Relaxed point defects in LaCo8NiSi4 (I4/mcm)

Each is one defect in a periodic cell, named by the atoms that it adds and removes. Nearby atoms may have rearranged, and its site needn't be the most stable one. Unless it was free, the lattice is the bulk crystal's, which may come from another functional.

One interstitial H atom (Co32HLa4Ni4Si16, net moment 36 μB), relaxed in r2SCAN with the lattice free:
57
Lattice="-7.7494 0 0 0 -7.7494 0 0 0 11.5802" pbc="T T T"
Si -5.17 -6.481 1.421
Si -1.294 -5.182 1.421
Si -6.469 -2.604 1.421
Si -2.592 -1.306 1.421
Co -2.873 -6.76 2.053
Co -6.748 -4.902 2.052
Co -1.015 -2.885 2.052
Co -4.89 -1.027 2.052
La -3.881 -3.893 2.865
La -0.007 -0.019 2.87
Co -4.887 -6.756 3.685
Co -1.019 -4.899 3.685
Co -6.744 -2.888 3.685
Co -2.875 -1.031 3.685
Si -2.599 -6.479 4.317
Si -6.467 -5.175 4.317
Si -1.295 -2.611 4.317
Si -5.163 -1.308 4.317
Co -6.189 -7.21 5.767
Co -0.565 -6.201 5.767
Co -4.414 -5.406 5.767
Co -2.369 -4.426 5.767
Ni -0.007 -3.893 5.767
Co -5.393 -3.361 5.767
Co -3.349 -2.381 5.767
Co -7.198 -1.586 5.767
Co -1.574 -0.577 5.767
Ni -3.881 -0.019 5.767
H -0.007 -0.019 5.767
Si -2.599 -6.479 7.218
Si -6.467 -5.175 7.218
Si -1.295 -2.611 7.218
Si -5.163 -1.308 7.218
Co -4.887 -6.756 7.85
Co -1.019 -4.899 7.85
Co -6.744 -2.888 7.85
Co -2.875 -1.031 7.85
La -3.881 -3.893 8.67
La -0.007 -0.019 8.664
Co -2.873 -6.76 9.482
Co -6.748 -4.902 9.482
Co -1.015 -2.885 9.482
Co -4.89 -1.027 9.482
Si -5.17 -6.481 10.114
Si -1.294 -5.182 10.114
Si -6.469 -2.604 10.114
Si -2.592 -1.306 10.114
Co -1.52 -7.233 11.557
Co -7.221 -6.254 11.557
Co -3.346 -5.408 11.557
Co -5.395 -4.429 11.557
Ni -0.007 -3.893 11.557
Co -2.367 -3.358 11.557
Co -4.417 -2.379 11.557
Co -0.541 -1.532 11.557
Co -6.242 -0.554 11.557
Ni -3.881 -0.019 11.557
